Relaxed structures from a DFT study of one Hf atom on free-standing monolayer 1T-PtS2 with one S vacancy in the upper face

They can include metastable forms and reference structures, such as a clean host or a free molecule. Learned potentials proposed many of the starting structures, and made any amorphous part.

A slab (HfPt16S31), relaxed in r2SCAN+rVV10:
48
Lattice="14.0943 0 0 -7.0471 12.206 0 0 0 16" pbc="T T F"
Hf 0.035 0.021 6.066
S 0.017 2.115 7.138
S -5.208 11.166 7.14
S 5.243 11.166 7.055
S 3.748 2.167 7.177
S 10.346 2.159 7.171
S 7.04 7.884 7.172
S 7.046 2.029 7.347
S 5.278 5.091 7.348
S 8.808 5.088 7.342
S -1.76 5.111 7.362
S 1.76 5.112 7.364
S -3.503 8.131 7.363
S -0.006 8.136 7.368
S 3.488 8.143 7.393
S -1.743 11.178 7.364
S 1.747 11.159 7.393
Pt 12.354 1 8.331
Pt 7.041 10.203 8.333
Pt 1.746 1.01 8.374
Pt 5.281 1.026 8.58
Pt 8.815 1.023 8.579
Pt -0.005 4.103 8.616
Pt 3.527 4.064 8.58
Pt 7.045 4.07 8.584
Pt 10.562 4.059 8.57
Pt -1.766 7.12 8.622
Pt 1.751 7.119 8.628
Pt 5.292 7.126 8.579
Pt 8.794 7.122 8.57
Pt -3.499 10.154 8.617
Pt -0.008 10.167 8.628
Pt 3.493 10.157 8.659
S 3.416 0.056 9.743
S 10.696 0.064 9.728
S 1.753 2.934 9.743
S 12.335 2.914 9.723
S 5.401 9.234 9.729
S 8.689 9.228 9.724
S 5.282 3.052 9.828
S 8.812 3.052 9.824
S 7.047 6.109 9.824
S 7.047 0.004 9.866
S -0.011 6.122 9.886
S 3.525 6.105 9.866
S 10.56 6.1 9.86
S -1.751 9.139 9.887
S 1.659 9.098 9.934

A slab (HfPt16S31), relaxed in r2SCAN+rVV10:
48
Lattice="14.0943 0 0 -7.0471 12.206 0 0 0 16" pbc="T T F"
S 5.668 11.412 6.135
S 0.068 2.081 6.508
S -5.214 11.228 6.508
S 10.532 2.042 6.638
S 3.459 8.052 6.621
S 7.033 8.104 6.638
S 1.655 11.179 6.621
S 7.072 2.031 6.722
S 3.573 2.065 6.662
S -1.782 5.086 6.657
S 1.79 5.106 6.653
S 5.292 5.113 6.722
S 8.799 5.082 6.706
S -3.536 8.123 6.657
S -0.024 8.126 6.74
S -1.732 11.208 6.653
Hf 3.899 10.39 7.472
Pt 12.447 1.02 7.68
Pt 7.105 10.274 7.68
Pt 1.738 1.006 7.756
Pt 5.279 1.017 7.933
Pt 8.838 0.993 7.934
Pt 10.577 4.038 7.92
Pt 0.004 4.054 7.851
Pt 3.518 4.067 7.934
Pt -1.797 7.102 7.939
Pt 8.784 7.145 7.92
Pt 5.277 7.162 7.935
Pt -3.537 10.186 7.851
Pt 7.048 4.072 7.963
Pt 1.712 7.106 7.998
Pt -0.039 10.139 7.998
S 3.446 0 9.099
S 12.386 2.934 9.066
S 1.721 2.987 9.099
S 8.732 9.263 9.066
S 10.741 0.099 9.19
S 5.277 3.049 9.202
S 8.825 3.018 9.185
S -0.039 6.037 9.175
S 3.523 6.118 9.196
S 7.024 6.138 9.185
S 10.534 6.084 9.171
S -1.84 9.158 9.174
S 5.456 9.256 9.192
S 0.01 12.202 9.195
S 1.289 8.884 9.582
Pt 3.163 9.962 9.865

A slab (HfPt16S31), relaxed in r2SCAN+rVV10:
48
Lattice="14.0943 0 0 -7.0471 12.206 0 0 0 16" pbc="T T F"
Hf -0.001 0.001 6.085
S -0.001 2.109 7.12
S -5.223 11.153 7.123
S 5.22 11.152 7.12
S 3.744 2.164 7.189
S 10.346 2.164 7.188
S 7.045 7.881 7.188
S 7.045 2.031 7.36
S -1.755 5.111 7.388
S 1.751 5.111 7.388
S 5.279 5.09 7.36
S 8.811 5.089 7.36
S -3.501 8.134 7.387
S -0.002 8.139 7.379
S 3.497 8.134 7.388
S -1.748 11.171 7.387
S 1.744 11.171 7.388
Pt 1.738 1.006 8.36
Pt 12.353 1.006 8.359
Pt 7.045 10.198 8.36
Pt 5.277 1.026 8.591
Pt 8.813 1.026 8.591
Pt -0.002 4.102 8.65
Pt 3.525 4.061 8.592
Pt 7.045 4.07 8.599
Pt 10.565 4.061 8.591
Pt -1.761 7.123 8.637
Pt 1.757 7.123 8.637
Pt 5.293 7.123 8.591
Pt 8.797 7.123 8.591
Pt -3.498 10.157 8.648
Pt -0.002 10.17 8.637
Pt 3.493 10.157 8.649
S 3.402 0.064 9.747
S 10.689 0.064 9.747
S 1.754 2.918 9.747
S 12.336 2.917 9.747
S 5.397 9.228 9.747
S 8.693 9.228 9.747
S 5.281 3.051 9.84
S 8.809 3.051 9.84
S 7.045 6.107 9.84
S 7.045 0.005 9.877
S 3.525 6.102 9.878
S 10.565 6.102 9.878
S -0.002 6.159 9.915
S -1.719 9.13 9.914
S 1.712 9.129 9.915

A slab (HfPt16S31, net moment 2 μB), relaxed in r2SCAN+rVV10:
48
Lattice="14.0943 0 0 -7.0471 12.206 0 0 0 16" pbc="T T F"
S 3.728 2.155 6.666
S 10.362 2.155 6.665
S 7.045 7.899 6.666
S -0.002 2.035 6.768
S 7.045 2.025 6.817
S -1.77 5.089 6.808
S 1.766 5.089 6.809
S 5.274 5.093 6.817
S 8.816 5.092 6.816
S -3.527 8.132 6.808
S -0.002 8.139 6.797
S 3.523 8.132 6.808
S -5.288 11.191 6.767
S -1.759 11.195 6.809
S 1.755 11.195 6.808
S 5.284 11.191 6.768
Pt 1.797 1.04 7.972
Pt 12.294 1.04 7.973
Pt -0.002 4.072 8.037
Pt 7.045 4.07 8.041
Pt 7.045 10.13 7.971
Pt -3.524 10.172 8.037
Pt 3.52 10.172 8.037
Pt 5.298 1.026 8.058
Pt 8.792 1.026 8.057
Pt 3.535 4.079 8.059
Pt 10.555 4.079 8.058
Pt -1.763 7.122 8.055
Pt 1.759 7.122 8.055
Pt 5.283 7.105 8.058
Pt 8.808 7.105 8.058
Pt -0.002 10.173 8.055
Hf -0.001 0 9.328
S 3.494 0.006 9.282
S 10.595 0.007 9.281
S 1.751 3.026 9.282
S 12.339 3.027 9.281
S 5.29 3.057 9.301
S 8.8 3.057 9.3
S -3.509 6.114 9.334
S -0.002 6.096 9.296
S 3.505 6.114 9.335
S 7.045 6.096 9.301
S -1.771 9.16 9.296
S 1.767 9.16 9.296
S 5.302 9.177 9.281
S 8.788 9.177 9.281
S -0.002 12.188 9.334

A slab (HfPt16S31, net moment 2 μB), relaxed in r2SCAN+rVV10:
48
Lattice="14.0943 0 0 -7.0471 12.206 0 0 0 16" pbc="T T F"
S -0.17 2.156 6.311
S -5.266 10.989 6.316
S 3.641 2.104 6.402
S 5.256 11.175 6.437
S 10.474 2.071 6.488
S -1.792 5.061 6.521
S 8.776 5.07 6.545
S 7.028 8.041 6.489
S -3.563 8.129 6.522
S -0.015 8.131 6.55
S 3.494 8.115 6.532
S 1.725 11.178 6.532
S 7.011 2.026 6.562
S 1.739 5.093 6.566
S 5.258 5.063 6.562
S -1.769 11.169 6.567
Hf 1.686 0.98 7.337
Pt 12.337 0.959 7.646
Pt 6.997 10.21 7.647
Pt 3.512 10.167 7.737
Pt 5.272 0.976 7.839
Pt 8.801 1.006 7.787
Pt 10.554 4.038 7.788
Pt -0.039 4.079 7.792
Pt 3.479 4.08 7.838
Pt 7.021 4.057 7.812
Pt -1.794 7.104 7.769
Pt 1.741 7.12 7.807
Pt 5.269 7.123 7.787
Pt 8.772 7.126 7.789
Pt -3.536 10.137 7.794
Pt -0.013 10.157 7.808
S 8.795 3.034 9.045
S 12.328 2.962 8.992
S -0.046 6.088 9.035
S 3.517 6.109 9.046
S 7.023 6.104 9.045
S 10.547 6.093 9.028
S -1.799 9.125 9.036
S 1.766 9.159 9.046
S 5.319 9.225 8.953
S 8.727 9.2 8.993
S 0.001 12.201 9.047
S 3.599 12.204 8.953
S 5.251 3.034 9.068
S 1.672 3.449 9.355
S -3.223 11.932 9.359
Pt 2.252 1.301 9.689

A slab (HfPt16S31, net moment 2 μB), relaxed in r2SCAN+rVV10:
48
Lattice="14.0943 0 0 -7.0471 12.206 0 0 0 16" pbc="T T F"
Pt 2.483 0.725 6.345
S 3.982 2.325 6.726
S -5.348 10.797 6.693
S -0.15 2.064 7.002
S 5.186 11.196 7.039
S 7.082 2.053 7.141
S 1.717 5.082 7.097
S -3.546 8.133 7.127
S -0.038 8.133 7.126
S 3.492 8.125 7.129
S 7.006 8.087 7.111
S -1.784 11.209 7.077
S 1.719 11.202 7.129
S 10.52 2.066 7.155
S -1.791 5.085 7.157
S 5.269 5.143 7.151
S 8.813 5.114 7.16
Pt 6.957 10.297 8.247
Pt 12.315 0.937 8.313
Pt 5.302 1.06 8.307
Pt 3.516 4.07 8.299
Pt -3.579 10.188 8.288
Pt 3.475 10.17 8.348
Pt 8.798 1.022 8.405
Pt -0.031 4.044 8.352
Pt 7.042 4.099 8.38
Pt 10.564 4.058 8.419
Pt -1.796 7.124 8.386
Pt 1.723 7.107 8.367
Pt 5.256 7.152 8.412
Pt 8.77 7.168 8.394
Pt -0.043 10.178 8.363
Hf 1.355 0.676 8.498
S 3.525 0.013 9.606
S 1.736 2.977 9.559
S 12.347 2.972 9.621
S 5.263 3.066 9.575
S -0.024 6.083 9.623
S 3.467 6.073 9.628
S 7.023 6.132 9.648
S 10.538 6.124 9.646
S 1.723 9.147 9.62
S -1.832 9.201 9.595
S 5.298 9.27 9.583
S 8.723 9.268 9.56
S -0.046 12.199 9.627
S 3.54 12.176 9.622
S 8.782 3.06 9.655

A slab (HfPt16S31, net moment 2 μB), relaxed in r2SCAN+rVV10:
48
Lattice="14.0943 0 0 -7.0471 12.206 0 0 0 16" pbc="T T F"
S 7.045 7.878 6.564
S -5.198 11.206 6.656
S 5.195 11.205 6.657
S -0.002 1.997 6.772
S 3.563 2.041 6.768
S 7.045 2.001 6.79
S 10.527 2.041 6.768
S -1.765 5.053 6.812
S 1.762 5.053 6.812
S 5.277 5.059 6.802
S 8.813 5.059 6.803
S -3.52 8.098 6.8
S -0.002 8.093 6.81
S 3.516 8.098 6.8
S -1.777 11.147 6.797
S 1.772 11.147 6.797
Pt 1.771 0.985 7.969
Pt 5.277 0.983 8.039
Pt 8.814 0.983 8.04
Pt 12.32 0.984 7.969
Pt -0.002 4.023 8.041
Pt 7.045 4.033 8.039
Pt 5.287 7.092 8.043
Pt 8.803 7.092 8.043
Hf 7.047 9.953 7.964
Pt -3.532 10.136 8.035
Pt -0.002 10.14 8.042
Pt 3.528 10.136 8.036
Pt 3.521 4.039 8.06
Pt 10.569 4.039 8.061
Pt -1.765 7.086 8.059
Pt 1.761 7.086 8.059
S 1.748 2.974 9.273
S 5.289 3.013 9.292
S 8.802 3.013 9.292
S 12.342 2.974 9.273
S -0.002 6.061 9.309
S 3.542 6.087 9.301
S 7.045 6.068 9.291
S 10.548 6.087 9.301
S -1.771 9.134 9.294
S 1.766 9.134 9.294
S -3.56 12.175 9.263
S -0.002 12.171 9.287
S 3.556 12.174 9.263
S -5.192 9.086 9.436
S 5.189 9.086 9.435
Pt 7.046 12.068 9.43

A slab (HfPt16S31, net moment 2 μB), relaxed in r2SCAN+rVV10:
48
Lattice="14.0943 0 0 -7.0471 12.206 0 0 0 16" pbc="T T F"
S 3.223 2.608 5.751
S -0.257 2.101 7.27
S -5.391 11.113 7.48
S 5.208 11.108 7.525
S 10.462 2.048 7.585
S -1.8 5.061 7.623
S 7.006 8.05 7.623
S -3.567 8.122 7.645
S -0.032 8.093 7.644
S 3.471 8.057 7.625
S 1.732 11.148 7.636
S -1.75 11.183 7.62
Pt 3.318 1.702 7.652
S 7.063 1.977 7.701
S 1.756 5.011 7.653
S 5.213 4.977 7.685
S 8.773 5.064 7.661
Pt 12.338 0.898 8.736
Pt -0.054 4.001 8.83
Pt 3.487 10.103 8.841
Pt -3.591 10.197 8.801
Pt 6.943 10.187 8.771
Hf 1.128 0.987 8.872
Pt 5.379 0.971 8.944
Pt 8.834 0.969 8.909
Pt 7.028 4.026 8.916
Pt 10.551 4.021 8.885
Pt 1.722 7.049 8.889
Pt -1.808 7.093 8.882
Pt 5.249 7.061 8.877
Pt 8.761 7.122 8.9
Pt -0.02 10.13 8.892
Pt 3.471 3.981 8.968
S 3.388 0.112 9.895
S 12.316 2.917 10.071
S -0.049 6.005 10.104
S 3.493 6.058 10.146
S 7.008 6.074 10.145
S 10.532 6.076 10.137
S 1.746 9.105 10.148
S 5.262 9.144 10.087
S -1.842 9.166 10.099
S 8.727 9.229 10.073
S 3.616 12.133 10.081
S 5.273 2.992 10.168
S 8.811 3.013 10.157
S 1.643 3.058 10.249
S 0.077 12.122 10.196

A slab (HfPt16S31, net moment 2 μB), relaxed in r2SCAN+rVV10:
48
Lattice="14.0943 0 0 -7.0471 12.206 0 0 0 16" pbc="T T F"
S 10.46 2.01 6.349
S 3.623 2.119 6.259
S 5.32 5.158 6.285
S 7.051 8.11 6.345
S -0.096 1.975 6.371
S 6.977 2.001 6.391
S -1.721 5.006 6.404
S 8.746 5.075 6.351
S -3.537 8.095 6.381
S -0.012 8.062 6.423
S 3.473 8.093 6.393
S -1.793 11.13 6.403
S 1.711 11.145 6.395
S 5.253 11.15 6.389
S -5.303 11.204 6.423
S 1.734 4.956 6.526
Pt 12.271 0.92 7.594
Pt 8.754 0.978 7.638
Pt 10.524 4.016 7.597
Pt 3.652 4.114 7.578
Pt 7.019 4.085 7.604
Pt -1.779 7.047 7.647
Pt 5.286 7.147 7.612
Pt 8.782 7.124 7.624
Pt 3.479 10.13 7.629
Pt 6.996 10.223 7.616
Pt 5.238 0.952 7.654
Hf 1.899 1.182 7.742
Pt 1.737 7.044 7.678
Pt -3.543 10.119 7.658
Pt -0.032 10.109 7.652
Pt -0.059 3.942 7.754
S 12.185 2.944 8.884
S 8.755 3.039 8.855
S -0.035 6.016 8.942
S 10.529 6.049 8.864
S 3.569 6.083 8.883
S 7.026 6.105 8.861
S -1.794 9.073 8.891
S 1.729 9.096 8.9
S 5.281 9.179 8.861
S 8.75 9.161 8.88
S -0.053 12.156 8.883
S 3.495 12.162 8.86
S 5.261 2.943 8.956
S -3.457 12.035 9.059
S 0.884 2.56 9.609
Pt 3.049 2.89 9.741
